Relaxed point defects in Hf3SiC (Cmcm)

Each is one defect in a periodic cell, named by the atoms that it adds and removes. Nearby atoms may have rearranged, and its site needn't be the most stable one. Unless it was free, the lattice is the bulk crystal's, which may come from another functional.

Cu in place of one Hf atom (C12CuHf35Si12), relaxed in r2SCAN:
60
Lattice="-10.2791 0 0 5.1395 5.5206 8.6725 0 22.0825 17.345" pbc="T T T"
Si -8.637 2.734 2.168
Si -5.14 2.74 2.168
Si -1.642 2.734 2.168
Hf -6.862 4.06 3.891
Hf -3.417 4.06 3.891
Hf 0 4.097 3.916
C -8.559 5.523 4.347
C -5.14 5.52 4.346
C -1.72 5.523 4.347
Hf -5.14 4.896 6.506
Hf -1.714 4.909 6.52
Hf 1.714 4.909 6.52
Hf 0 6.987 8.222
Hf -6.823 6.973 8.267
Hf -3.456 6.973 8.267
Hf -5.14 9.618 9.093
Hf -1.722 9.581 9.118
Hf 1.722 9.581 9.118
Hf -6.871 11.649 10.841
Hf -3.408 11.649 10.841
Hf 0 11.661 10.841
Si -5.14 13.699 10.841
Si -8.562 13.791 10.841
Si -1.717 13.791 10.841
Hf -6.819 15.098 12.544
Hf -3.46 15.098 12.544
Hf 0 15.126 12.547
Hf -5.14 12.511 13.462
Hf -1.708 12.499 13.455
Hf 1.708 12.499 13.455
Si -3.412 13.82 15.175
Si 0 13.829 15.195
Si 3.412 13.82 15.175
Hf -5.14 15.937 15.175
Hf -1.714 15.951 15.161
Hf 1.714 15.951 15.161
Hf -6.848 18.02 16.898
Hf -3.431 18.02 16.898
Hf 0 18.032 16.892
C -5.14 16.561 17.335
C -1.72 16.565 17.334
C 1.72 16.565 17.334
C -6.888 22.088 17.368
C -3.391 22.088 17.368
C 0 22.093 17.429
Hf -5.14 20.646 17.807
Hf -1.679 20.619 17.81
Hf 1.679 20.619 17.81
Cu 0 22.553 19.513
Hf -6.823 22.735 19.513
Hf -3.456 22.735 19.513
C 0 22.093 21.597
C -3.391 22.088 21.658
C 3.391 22.088 21.658
Hf -5.14 23.549 22.132
Hf -1.684 23.535 22.087
Hf 1.684 23.535 22.087
Si 0 24.87 23.831
Si -3.412 24.862 23.851
Si 3.412 24.862 23.851

Cu in place of one Si atom (C12CuHf36Si11), relaxed in r2SCAN:
60
Lattice="-10.2791 0 0 5.1395 5.5206 8.6725 0 22.0825 17.345" pbc="T T T"
Si -5.14 2.746 2.168
Si -8.564 2.753 2.168
Si -1.715 2.753 2.168
Hf -6.852 4.065 3.894
Hf -3.427 4.065 3.894
Hf 0 4.051 3.9
C -8.566 5.52 4.342
C -1.713 5.52 4.342
Hf -5.14 4.911 6.496
Hf -1.714 4.879 6.513
Hf 1.714 4.879 6.513
Hf -6.856 6.986 8.227
Hf -3.423 6.986 8.227
Hf 0 6.971 8.237
C -5.14 5.528 8.663
C 0 11.049 8.68
Hf -5.14 9.571 9.109
Hf -1.713 9.586 9.115
Hf 1.713 9.586 9.115
Hf -6.795 11.65 10.841
Hf -3.484 11.65 10.841
Hf 0 11.681 10.841
Si -8.519 13.774 10.841
Si -1.76 13.774 10.841
Hf -6.828 15.121 12.562
Hf -3.451 15.121 12.562
Hf 0 15.104 12.554
C 0 11.049 13.001
C -8.564 16.557 13.006
C -5.14 16.569 13.018
C -1.715 16.557 13.006
Hf -5.14 12.466 13.495
Hf -1.726 12.491 13.453
Hf 1.726 12.491 13.453
Si -3.435 13.828 15.182
Si 0 13.81 15.168
Si 3.435 13.828 15.182
Hf -1.714 15.921 15.168
Hf 1.714 15.921 15.168
Hf -5.14 15.953 15.186
Si -5.14 19.331 15.186
Hf -6.865 18.012 16.901
Hf -3.414 18.012 16.901
Hf 0 17.987 16.859
C -1.713 16.561 17.34
C 1.713 16.561 17.34
C -6.855 22.078 17.348
C -3.424 22.078 17.348
Hf -5.14 20.625 17.8
Hf -1.688 20.642 17.792
Hf 1.688 20.642 17.792
Cu 0 19.337 19.513
Hf -6.859 22.711 19.513
Hf -3.42 22.711 19.513
Hf 0 22.72 19.513
Hf -5.14 23.533 22.117
Hf -1.717 23.548 22.127
Hf 1.717 23.548 22.127
Si -3.435 24.869 23.844
Si 3.435 24.869 23.844

Cu in place of one C atom (C11CuHf36Si12), relaxed in r2SCAN:
60
Lattice="-10.2791 0 0 5.1395 5.5206 8.6725 0 22.0825 17.345" pbc="T T T"
C -6.808 0 0
C -3.471 0 0
Cu 0 0 0
Si -8.539 2.779 2.184
Si -1.74 2.779 2.184
Hf 0 4.049 3.888
Hf -6.861 4.063 3.901
Hf -3.418 4.063 3.901
C -8.573 5.524 4.341
C -1.706 5.524 4.341
Hf -5.14 4.798 6.375
Hf -1.687 4.87 6.5
Hf 1.687 4.87 6.5
Si -5.14 8.236 6.551
Hf 0 6.984 8.207
Hf -7.043 7.065 8.213
Hf -3.236 7.065 8.213
C -6.844 11.041 8.672
C -3.435 11.041 8.672
C 0 11.041 8.672
Hf -5.14 9.569 9.123
Hf -1.717 9.593 9.106
Hf 1.717 9.593 9.106
Si 0 8.291 10.845
Hf 0 11.625 10.842
Hf -6.824 11.665 10.842
Hf -3.455 11.665 10.842
Si -8.597 13.725 10.881
Si -1.682 13.725 10.881
Hf -6.872 15.102 12.559
Hf -3.407 15.102 12.559
Hf 0 15.121 12.562
C 0 11.063 12.997
C -5.14 16.54 13.021
Hf -5.14 12.482 13.456
Hf -1.733 12.501 13.459
Hf 1.733 12.501 13.459
Si -3.458 13.879 15.136
Si 3.458 13.879 15.136
Hf -1.685 15.938 15.175
Hf 1.685 15.938 15.175
Hf -5.14 15.978 15.175
Si -5.14 19.312 15.172
Hf -6.856 18.01 16.911
Hf -3.423 18.01 16.911
Hf 0 18.034 16.894
Hf -1.903 20.538 17.805
Hf 1.903 20.538 17.805
Hf -5.14 20.619 17.81
Si 0 19.367 19.466
Hf -6.826 22.734 19.517
Hf -3.453 22.734 19.517
Hf 0 22.805 19.643
C -3.434 22.079 21.676
C 3.434 22.079 21.676
Hf -1.721 23.54 22.116
Hf 1.721 23.54 22.116
Hf -5.14 23.554 22.13
Si -3.4 24.825 23.833
Si 3.4 24.825 23.833

Zn in place of one Hf atom (C12Hf35Si12Zn), relaxed in r2SCAN:
60
Lattice="-10.2791 0 0 5.1395 5.5206 8.6725 0 22.0825 17.345" pbc="T T T"
Si -8.555 2.73 2.189
Si -5.14 2.739 2.163
Si -1.724 2.73 2.189
Hf -6.857 4.057 3.877
Hf -3.422 4.057 3.877
Hf 0 4.06 3.898
C -8.574 5.51 4.338
C -1.705 5.51 4.338
Hf -5.14 4.937 6.5
Hf -1.727 4.906 6.509
Hf 1.727 4.906 6.509
Hf -6.844 6.996 8.215
Hf -3.435 6.996 8.215
Hf 0 6.975 8.225
C -1.723 5.544 8.676
C 1.723 5.544 8.676
C -5.14 5.564 8.686
Hf -1.71 9.591 9.119
Hf 1.71 9.591 9.119
Zn -5.14 9.708 9.32
Hf -6.851 11.649 10.823
Hf -3.428 11.649 10.823
Hf 0 11.673 10.825
Si -8.556 13.784 10.83
Si -5.14 13.775 10.821
Si -1.723 13.784 10.83
Hf -6.857 15.098 12.562
Hf -3.422 15.098 12.562
Hf 0 15.088 12.566
C 0 11.023 12.988
C -8.571 16.547 13.029
C -1.708 16.547 13.029
C -5.14 16.554 13.015
Hf -5.14 12.488 13.449
Hf -1.726 12.488 13.423
Hf 1.726 12.488 13.423
Si 0 13.751 15.066
Si -3.426 13.821 15.182
Si 3.426 13.821 15.182
Hf -5.14 15.921 15.176
Hf -1.687 15.899 15.199
Hf 1.687 15.899 15.199
Hf -6.847 18.035 16.878
Hf -3.433 18.035 16.878
Hf 0 17.968 16.909
C -5.14 16.561 17.338
C -1.746 16.588 17.328
C 1.746 16.588 17.328
Hf -5.14 20.64 17.791
Hf -1.708 20.641 17.783
Hf 1.708 20.641 17.783
Hf -6.856 22.705 19.525
Hf -3.423 22.705 19.525
Hf 0 22.675 19.537
Hf -1.721 23.53 22.133
Hf 1.721 23.53 22.133
Hf -5.14 23.512 22.154
Si -3.441 24.881 23.841
Si 0 24.88 23.838
Si 3.441 24.881 23.841

Zn in place of one Si atom (C12Hf36Si11Zn), relaxed in r2SCAN:
60
Lattice="-10.2791 0 0 5.1395 5.5206 8.6725 0 22.0825 17.345" pbc="T T T"
C -6.852 0.002 0.003
C -3.427 0.002 0.003
Si -5.14 2.747 2.168
Si -8.565 2.758 2.168
Si -1.714 2.758 2.168
Hf 0 4.048 3.904
Hf -6.846 4.063 3.897
Hf -3.433 4.063 3.897
C -8.565 5.515 4.344
C -1.714 5.515 4.344
Hf -5.14 4.909 6.497
Hf -1.711 4.883 6.512
Hf 1.711 4.883 6.512
Hf -6.855 6.99 8.225
Hf -3.424 6.99 8.225
Hf 0 6.975 8.233
C -5.14 5.525 8.664
Hf -5.14 9.569 9.105
Hf -1.707 9.583 9.112
Hf 1.707 9.583 9.112
Hf -6.835 11.609 10.841
Hf -3.444 11.609 10.841
Hf 0 11.681 10.841
Si -8.508 13.775 10.841
Zn -5.14 13.799 10.841
Si -1.771 13.775 10.841
Hf 0 15.106 12.549
Hf -6.85 15.133 12.583
Hf -3.429 15.133 12.583
C 0 11.049 13.003
C -5.14 16.567 13.017
Hf -5.14 12.466 13.492
Hf -1.724 12.494 13.45
Hf 1.724 12.494 13.45
Si -3.433 13.826 15.178
Si 0 13.811 15.166
Si 3.433 13.826 15.178
Hf -1.711 15.924 15.169
Hf 1.711 15.924 15.169
Hf -5.14 15.95 15.185
Si -5.14 19.331 15.188
Hf -6.863 18.014 16.904
Hf -3.416 18.014 16.904
Hf 0 17.987 16.862
C -1.714 16.556 17.337
C 1.714 16.556 17.337
C 5.14 16.57 17.35
Hf -5.14 20.627 17.804
Hf -1.71 20.653 17.77
Hf 1.71 20.653 17.77
Hf -6.854 22.72 19.513
Hf -3.425 22.72 19.513
Hf 0 22.714 19.513
C -3.427 22.085 21.679
C 3.427 22.085 21.679
Hf -5.14 23.537 22.121
Hf -1.715 23.552 22.129
Hf 1.715 23.552 22.129
Si -3.433 24.867 23.848
Si 3.433 24.867 23.848

Zn in place of one C atom (C11Hf36Si12Zn), relaxed in r2SCAN:
60
Lattice="-10.2791 0 0 5.1395 5.5206 8.6725 0 22.0825 17.345" pbc="T T T"
C -6.807 0 0
C -3.472 0 0
Zn 0 0 0
Hf 0 4.047 3.886
Hf -6.862 4.063 3.896
Hf -3.417 4.063 3.896
C -8.575 5.523 4.339
C -1.704 5.523 4.339
Hf -5.14 4.777 6.334
Hf -1.693 4.872 6.501
Hf 1.693 4.872 6.501
Si -5.14 8.23 6.553
Hf 0 6.984 8.204
Hf -7.057 7.082 8.205
Hf -3.222 7.082 8.205
C -6.841 11.041 8.672
C -3.438 11.041 8.672
C 0 11.041 8.672
Hf -5.14 9.563 9.124
Hf -1.716 9.593 9.107
Hf 1.716 9.593 9.107
Si 0 8.285 10.841
Hf 0 11.628 10.836
Hf -6.825 11.666 10.841
Hf -3.454 11.666 10.841
Si -3.396 8.3 10.855
Si 3.396 8.3 10.855
Si -8.599 13.723 10.888
Si -1.68 13.723 10.888
Hf -6.873 15.103 12.561
Hf -3.407 15.103 12.561
Hf 0 15.124 12.565
C 0 11.067 12.981
C -5.14 16.536 13.037
Hf -5.14 12.479 13.452
Hf -1.733 12.5 13.456
Hf 1.733 12.5 13.456
Si -3.459 13.88 15.13
Si 3.459 13.88 15.13
Hf -1.685 15.937 15.176
Hf 1.685 15.937 15.176
Hf -5.14 15.975 15.181
Si -8.536 19.303 15.163
Si -5.14 19.318 15.177
Si -1.743 19.303 15.163
Hf -6.855 18.01 16.91
Hf -3.424 18.01 16.91
Hf 0 18.04 16.893
Hf -1.917 20.521 17.813
Hf 1.917 20.521 17.813
Hf -5.14 20.619 17.814
Si 0 19.374 19.465
Hf -6.833 22.731 19.517
Hf -3.446 22.731 19.517
Hf 0 22.826 19.684
C -3.436 22.081 21.679
C 3.436 22.081 21.679
Hf -1.722 23.54 22.122
Hf 1.722 23.54 22.122
Hf -5.14 23.556 22.132

Ca in place of one Hf atom (C12CaHf35Si12), relaxed in r2SCAN:
60
Lattice="-10.2791 0 0 5.1395 5.5206 8.6725 0 22.0825 17.345" pbc="T T T"
Si -8.521 2.676 2.235
Si -5.14 2.73 2.16
Si -1.758 2.676 2.235
Hf 0 4.048 3.934
Hf -6.852 4.068 3.879
Hf -3.428 4.068 3.879
C -8.572 5.516 4.333
C -1.707 5.516 4.333
Hf -5.14 4.917 6.495
Hf -1.721 4.897 6.499
Hf 1.721 4.897 6.499
Hf -6.877 6.943 8.202
Hf -3.402 6.943 8.202
Hf 0 6.971 8.225
C -5.14 5.544 8.677
C -1.712 5.528 8.671
C 1.712 5.528 8.671
Ca -5.14 9.514 9.133
Hf -1.704 9.612 9.129
Hf 1.704 9.612 9.129
Hf -6.892 11.709 10.829
Hf -3.387 11.709 10.829
Hf 0 11.685 10.835
Si -5.14 13.789 10.833
Hf -6.856 15.098 12.573
Hf -3.423 15.098 12.573
Hf 0 15.093 12.587
C 0 11.032 12.994
C -8.571 16.555 13.025
C -5.14 16.551 13.015
C -1.708 16.555 13.025
Hf -5.14 12.488 13.442
Hf -1.721 12.494 13.428
Hf 1.721 12.494 13.428
Si 0 13.767 15.103
Si -3.429 13.826 15.184
Si 3.429 13.826 15.184
Hf -5.14 15.933 15.182
Hf -1.722 15.942 15.19
Hf 1.722 15.942 15.19
Hf 0 18.003 16.914
Hf -6.828 18.059 16.884
Hf -3.451 18.059 16.884
C -5.14 16.576 17.34
C -1.793 16.634 17.333
C 1.793 16.634 17.333
Hf -5.14 20.634 17.777
Hf -1.707 20.629 17.785
Hf 1.707 20.629 17.785
Si -3.433 19.34 19.514
Si 3.433 19.34 19.514
Hf -6.837 22.67 19.525
Hf -3.443 22.67 19.525
Hf 0 22.68 19.53
Hf -5.14 23.523 22.139
Hf -1.717 23.525 22.137
Hf 1.717 23.525 22.137
Si -3.437 24.869 23.838
Si 0 24.878 23.82
Si 3.437 24.869 23.838

Ca in place of one Si atom (C12CaHf36Si11), relaxed in r2SCAN:
60
Lattice="-10.2791 0 0 5.1395 5.5206 8.6725 0 22.0825 17.345" pbc="T T T"
Si -5.14 2.749 2.168
Hf 0 4.028 3.903
Hf -6.823 4.055 3.908
Hf -3.456 4.055 3.908
C -8.566 5.473 4.362
C -1.713 5.473 4.362
Hf -5.14 4.943 6.497
Hf -1.701 4.862 6.518
Hf 1.701 4.862 6.518
Hf -6.86 7.005 8.209
Hf -3.419 7.005 8.209
Hf 0 6.984 8.21
C -6.853 10.993 8.647
C -3.426 10.993 8.647
C -1.691 5.547 8.674
C 1.691 5.547 8.674
Hf -5.14 9.549 9.105
Hf -1.684 9.576 9.101
Hf 1.684 9.576 9.101
Si -3.405 8.302 10.841
Si 3.405 8.302 10.841
Hf -6.93 11.469 10.841
Hf -3.349 11.469 10.841
Hf 0 11.687 10.841
Si -8.464 13.755 10.841
Si -1.815 13.755 10.841
Hf 0 15.104 12.53
Hf -6.921 15.186 12.637
Hf -3.358 15.186 12.637
C 0 11.061 13.004
Hf -1.759 12.503 13.432
Hf 1.759 12.503 13.432
Hf -5.14 12.414 13.578
Si 0 13.783 15.141
Si -3.441 13.849 15.184
Si 3.441 13.849 15.184
Hf -1.701 15.904 15.163
Hf 1.701 15.904 15.163
Hf -5.14 15.985 15.185
Si -5.14 19.304 15.213
Hf 0 17.935 16.776
Hf -6.898 18.024 16.922
Hf -3.381 18.024 16.922
C -5.14 16.581 17.349
C 0 22.087 17.359
Hf -8.498 20.707 17.717
Hf -1.781 20.707 17.717
Hf -5.14 20.624 17.824
Ca 0 19.337 19.513
Hf -6.83 22.756 19.513
Hf -3.449 22.756 19.513
Hf 0 22.762 19.513
C -3.448 22.109 21.68
C 0 22.087 21.667
C 3.448 22.109 21.68
Hf -5.14 23.545 22.144
Hf -1.72 23.567 22.145
Hf 1.72 23.567 22.145
Si -3.441 24.89 23.842
Si 3.441 24.89 23.842

Ca in place of one C atom (C11CaHf36Si12), relaxed in r2SCAN:
60
Lattice="-10.2791 0 0 5.1395 5.5206 8.6725 0 22.0825 17.345" pbc="T T T"
C -6.79 0 0
C -3.489 0 0
Ca 0 0 0
Hf 0 4.048 3.888
Hf -6.864 4.059 3.888
Hf -3.415 4.059 3.888
C -8.571 5.527 4.349
C -1.708 5.527 4.349
Hf -5.14 4.713 6.268
Hf -1.706 4.857 6.506
Hf 1.706 4.857 6.506
Si -5.14 8.241 6.599
Hf 0 6.986 8.187
Hf -7.15 7.16 8.186
Hf -3.129 7.16 8.186
C -6.841 11.041 8.672
C -3.438 11.041 8.672
C 0 11.041 8.672
Hf -5.14 9.551 9.12
Hf -1.714 9.598 9.11
Hf 1.714 9.598 9.11
Si 0 8.284 10.841
Hf 0 11.613 10.844
Hf -6.82 11.67 10.846
Hf -3.459 11.67 10.846
Si -3.391 8.32 10.85
Si 3.391 8.32 10.85
Si -8.62 13.685 10.911
Si -1.66 13.685 10.911
Hf -6.867 15.103 12.521
Hf -3.412 15.103 12.521
Hf 0 15.129 12.545
C 0 11.064 12.986
C -5.14 16.539 13.032
Hf -5.14 12.474 13.473
Hf -1.728 12.501 13.496
Hf 1.728 12.501 13.496
Si -3.48 13.918 15.106
Si 3.48 13.918 15.106
Hf -1.68 15.933 15.172
Hf 1.68 15.933 15.172
Hf -5.14 15.99 15.173
Si -8.531 19.284 15.167
Si -5.14 19.32 15.177
Si -1.748 19.284 15.167
Hf -6.854 18.005 16.907
Hf -3.425 18.005 16.907
Hf 0 18.052 16.898
Hf -2.01 20.444 17.832
Hf 2.01 20.444 17.832
Hf -5.14 20.617 17.831
Si 0 19.362 19.418
Hf -6.845 22.746 19.512
Hf -3.434 22.746 19.512
Hf 0 22.89 19.75
C -3.431 22.076 21.669
C 3.431 22.076 21.669
Hf -1.725 23.544 22.129
Hf 1.725 23.544 22.129
Hf -5.14 23.555 22.129

In in place of one Hf atom (C12Hf35InSi12), relaxed in r2SCAN:
60
Lattice="-10.2791 0 0 5.1395 5.5206 8.6725 0 22.0825 17.345" pbc="T T T"
Si -8.482 2.675 2.241
Si -5.14 2.731 2.167
Si -1.797 2.675 2.241
Hf -6.848 4.068 3.879
Hf -3.431 4.068 3.879
Hf 0 4.057 3.877
Hf -1.724 4.91 6.501
Hf 1.724 4.91 6.501
Hf -5.14 4.95 6.502
Hf -6.86 6.99 8.217
Hf -3.419 6.99 8.217
Hf 0 6.975 8.226
C -1.717 5.537 8.672
C 1.717 5.537 8.672
C -5.14 5.562 8.691
Hf -1.707 9.594 9.126
Hf 1.707 9.594 9.126
In -5.14 9.536 9.249
Hf -6.857 11.678 10.821
Hf -3.422 11.678 10.821
Hf 0 11.685 10.825
Hf -6.855 15.097 12.563
Hf -3.425 15.097 12.563
Hf 0 15.085 12.574
C -3.435 11.032 13.001
C 0 11.036 12.989
C 3.435 11.032 13.001
C -8.573 16.544 13.037
C -1.706 16.544 13.037
C -5.14 16.555 13.017
Hf -1.732 12.497 13.429
Hf 1.732 12.497 13.429
Hf -5.14 12.489 13.45
Si 0 13.749 15.054
Si -3.432 13.822 15.185
Si 3.432 13.822 15.185
Hf -5.14 15.922 15.177
Hf -1.7 15.903 15.199
Hf 1.7 15.903 15.199
Hf -6.834 18.048 16.868
Hf -3.445 18.048 16.868
Hf 0 17.995 16.894
C -5.14 16.565 17.339
C -1.775 16.636 17.325
C 1.775 16.636 17.325
Hf -5.14 20.636 17.782
Hf -1.706 20.645 17.783
Hf 1.706 20.645 17.783
Si -3.423 19.319 19.503
Si 0 19.301 19.491
Si 3.423 19.319 19.503
Hf -6.84 22.672 19.528
Hf -3.439 22.672 19.528
Hf 0 22.684 19.541
Hf -1.724 23.527 22.142
Hf 1.724 23.527 22.142
Hf -5.14 23.515 22.158
Si -3.441 24.894 23.836
Si 0 24.893 23.825
Si 3.441 24.894 23.836

In in place of one Si atom (C12Hf36InSi11), relaxed in r2SCAN:
60
Lattice="-10.2791 0 0 5.1395 5.5206 8.6725 0 22.0825 17.345" pbc="T T T"
Si -5.14 2.751 2.168
Hf 0 4.039 3.908
Hf -6.838 4.055 3.905
Hf -3.441 4.055 3.905
C -8.564 5.505 4.349
C -1.715 5.505 4.349
Hf -5.14 4.911 6.496
Hf -1.704 4.884 6.511
Hf 1.704 4.884 6.511
Hf -6.852 6.998 8.223
Hf -3.427 6.998 8.223
Hf 0 6.985 8.226
C -5.14 5.527 8.66
C -1.701 5.541 8.672
C 1.701 5.541 8.672
C -6.854 11.026 8.66
C -3.425 11.026 8.66
Hf -5.14 9.559 9.1
Hf -1.698 9.576 9.104
Hf 1.698 9.576 9.104
Si -3.424 8.285 10.841
Si 3.424 8.285 10.841
Hf -6.894 11.539 10.841
Hf -3.385 11.539 10.841
Hf 0 11.674 10.841
Si -8.511 13.775 10.841
In -5.14 13.796 10.841
Si -1.768 13.775 10.841
Hf 0 15.111 12.545
Hf -6.892 15.154 12.629
Hf -3.387 15.154 12.629
C 0 11.049 13.006
C -5.14 16.568 13.022
Hf -1.722 12.495 13.448
Hf 1.722 12.495 13.448
Hf -5.14 12.45 13.514
Si -3.429 13.827 15.174
Si 0 13.808 15.162
Si 3.429 13.827 15.174
Hf -1.704 15.925 15.17
Hf 1.704 15.925 15.17
Hf -5.14 15.952 15.185
Si -5.14 19.328 15.191
Hf 0 17.97 16.84
Hf -6.862 18.016 16.906
Hf -3.417 18.016 16.906
C -5.14 16.57 17.348
Hf -1.752 20.675 17.725
Hf 1.752 20.675 17.725
Hf -5.14 20.632 17.808
Hf -6.846 22.732 19.513
Hf -3.433 22.732 19.513
Hf 0 22.709 19.513
C -3.438 22.103 21.682
C 3.438 22.103 21.682
Hf -5.14 23.547 22.128
Hf -1.713 23.56 22.131
Hf 1.713 23.56 22.131
Si -3.429 24.868 23.852
Si 3.429 24.868 23.852

In in place of one C atom (C11Hf36InSi12), relaxed in r2SCAN:
60
Lattice="-10.2791 0 0 5.1395 5.5206 8.6725 0 22.0825 17.345" pbc="T T T"
C -6.797 0 0
C -3.482 0 0
In 0 0 0
Hf 0 4.039 3.884
Hf -6.866 4.058 3.881
Hf -3.413 4.058 3.881
C -8.576 5.52 4.34
C -1.703 5.52 4.34
Hf -5.14 4.696 6.239
Hf -1.694 4.861 6.5
Hf 1.694 4.861 6.5
Si -5.14 8.249 6.547
Hf 0 6.986 8.185
Hf -7.131 7.143 8.169
Hf -3.148 7.143 8.169
C -6.839 11.041 8.672
C -3.44 11.041 8.672
C 0 11.041 8.672
Hf -5.14 9.563 9.129
Hf -1.711 9.601 9.111
Hf 1.711 9.601 9.111
Si -3.384 8.317 10.847
Si 0 8.282 10.834
Si 3.384 8.317 10.847
Hf 0 11.615 10.831
Hf -6.826 11.66 10.844
Hf -3.453 11.66 10.844
Si -8.62 13.692 10.92
Si -1.659 13.692 10.92
Hf -6.872 15.113 12.545
Hf -3.407 15.113 12.545
Hf 0 15.134 12.568
C 0 11.075 12.954
C -5.14 16.528 13.064
Hf -5.14 12.469 13.449
Hf -1.732 12.49 13.472
Hf 1.732 12.49 13.472
Si -3.48 13.912 15.097
Si 3.48 13.912 15.097
Hf -1.686 15.943 15.174
Hf 1.686 15.943 15.174
Hf -5.14 15.988 15.186
Si -8.523 19.286 15.17
Si -5.14 19.321 15.184
Si -1.756 19.286 15.17
Hf -6.851 18.002 16.906
Hf -3.428 18.002 16.906
Hf 0 18.04 16.888
Hf -1.992 20.46 17.848
Hf 1.992 20.46 17.848
Hf -5.14 20.617 17.833
Si 0 19.354 19.471
Hf -6.833 22.743 19.517
Hf -3.446 22.743 19.517
Hf 0 22.907 19.779
C -3.437 22.083 21.678
C 3.437 22.083 21.678
Hf -1.727 23.545 22.136
Hf 1.727 23.545 22.136
Hf -5.14 23.564 22.134

Al in place of one Hf atom (AlC12Hf35Si12), relaxed in r2SCAN:
60
Lattice="-10.2791 0 0 5.1395 5.5206 8.6725 0 22.0825 17.345" pbc="T T T"
Si -5.14 2.721 2.168
Si -8.611 2.753 2.168
Si -1.668 2.753 2.168
Hf -6.858 4.061 3.89
Hf -3.421 4.061 3.89
Hf 0 4.094 3.916
C -8.558 5.527 4.343
C -5.14 5.52 4.345
C -1.721 5.527 4.343
Hf -5.14 4.887 6.507
Hf -1.718 4.91 6.515
Hf 1.718 4.91 6.515
Hf 0 6.983 8.225
Hf -6.825 6.973 8.257
Hf -3.454 6.973 8.257
Hf -5.14 9.614 9.093
Hf -1.719 9.581 9.119
Hf 1.719 9.581 9.119
Hf -6.86 11.663 10.841
Hf -3.419 11.663 10.841
Hf 0 11.652 10.841
Si -5.14 13.732 10.841
Si -8.578 13.776 10.841
Si -1.701 13.776 10.841
Hf -6.839 15.103 12.547
Hf -3.44 15.103 12.547
Hf 0 15.124 12.553
Hf -5.14 12.514 13.459
Hf -1.706 12.501 13.454
Hf 1.706 12.501 13.454
Si -3.413 13.818 15.177
Si 0 13.829 15.191
Si 3.413 13.818 15.177
Hf -5.14 15.928 15.175
Hf -1.718 15.951 15.166
Hf 1.718 15.951 15.166
Hf -6.846 18.022 16.9
Hf -3.433 18.022 16.9
Hf 0 18.035 16.895
C -5.14 16.562 17.336
C -1.721 16.568 17.338
C 1.721 16.568 17.338
C -6.871 22.086 17.358
C -3.408 22.086 17.358
C 0 22.095 17.418
Hf -5.14 20.645 17.8
Hf -1.699 20.624 17.806
Hf 1.699 20.624 17.806
Al 0 22.532 19.513
Hf -6.865 22.723 19.513
Hf -3.414 22.723 19.513
C 0 22.095 21.608
C -3.408 22.086 21.668
C 3.408 22.086 21.668
Hf -5.14 23.545 22.128
Hf -1.685 23.535 22.097
Hf 1.685 23.535 22.097
Si -3.413 24.859 23.849
Si 0 24.87 23.836
Si 3.413 24.859 23.849

Al in place of one Si atom (AlC12Hf36Si11), relaxed in r2SCAN:
60
Lattice="-10.2791 0 0 5.1395 5.5206 8.6725 0 22.0825 17.345" pbc="T T T"
Si -5.14 2.744 2.168
Si -8.569 2.754 2.168
Si -1.71 2.754 2.168
Hf 0 4.049 3.905
Hf -6.845 4.061 3.896
Hf -3.435 4.061 3.896
C -8.565 5.508 4.345
C -1.714 5.508 4.345
Hf -5.14 4.907 6.495
Hf -1.71 4.889 6.509
Hf 1.71 4.889 6.509
Hf -6.852 6.989 8.225
Hf -3.427 6.989 8.225
Hf 0 6.977 8.228
C -5.14 5.526 8.66
C -1.709 5.53 8.673
C 1.709 5.53 8.673
C -6.854 11.029 8.664
C -3.425 11.029 8.664
C 0 11.048 8.678
Hf -5.14 9.57 9.103
Hf -1.705 9.581 9.113
Hf 1.705 9.581 9.113
Hf -6.865 11.594 10.841
Hf -3.414 11.594 10.841
Hf 0 11.685 10.841
Si -8.508 13.783 10.841
Si -1.771 13.783 10.841
Hf 0 15.107 12.549
Hf -6.865 15.132 12.604
Hf -3.414 15.132 12.604
C 0 11.048 13.003
C -5.14 16.567 13.021
Hf -1.721 12.496 13.45
Hf 1.721 12.496 13.45
Hf -5.14 12.475 13.48
Si -3.43 13.823 15.179
Si 0 13.813 15.167
Si 3.43 13.823 15.179
Hf -5.14 15.948 15.186
Hf -1.71 15.931 15.172
Hf 1.71 15.931 15.172
Si -5.14 19.333 15.187
Hf -6.86 18.017 16.904
Hf -3.419 18.017 16.904
Hf 0 17.995 16.874
Hf -1.726 20.653 17.75
Hf 1.726 20.653 17.75
Hf -5.14 20.628 17.805
Al 0 19.326 19.513
Hf -6.849 22.721 19.513
Hf -3.43 22.721 19.513
Hf 0 22.691 19.513
C -3.431 22.092 21.681
C 3.431 22.092 21.681
Hf -5.14 23.539 22.125
Hf -1.713 23.551 22.129
Hf 1.713 23.551 22.129
Si -3.43 24.864 23.847
Si 3.43 24.864 23.847
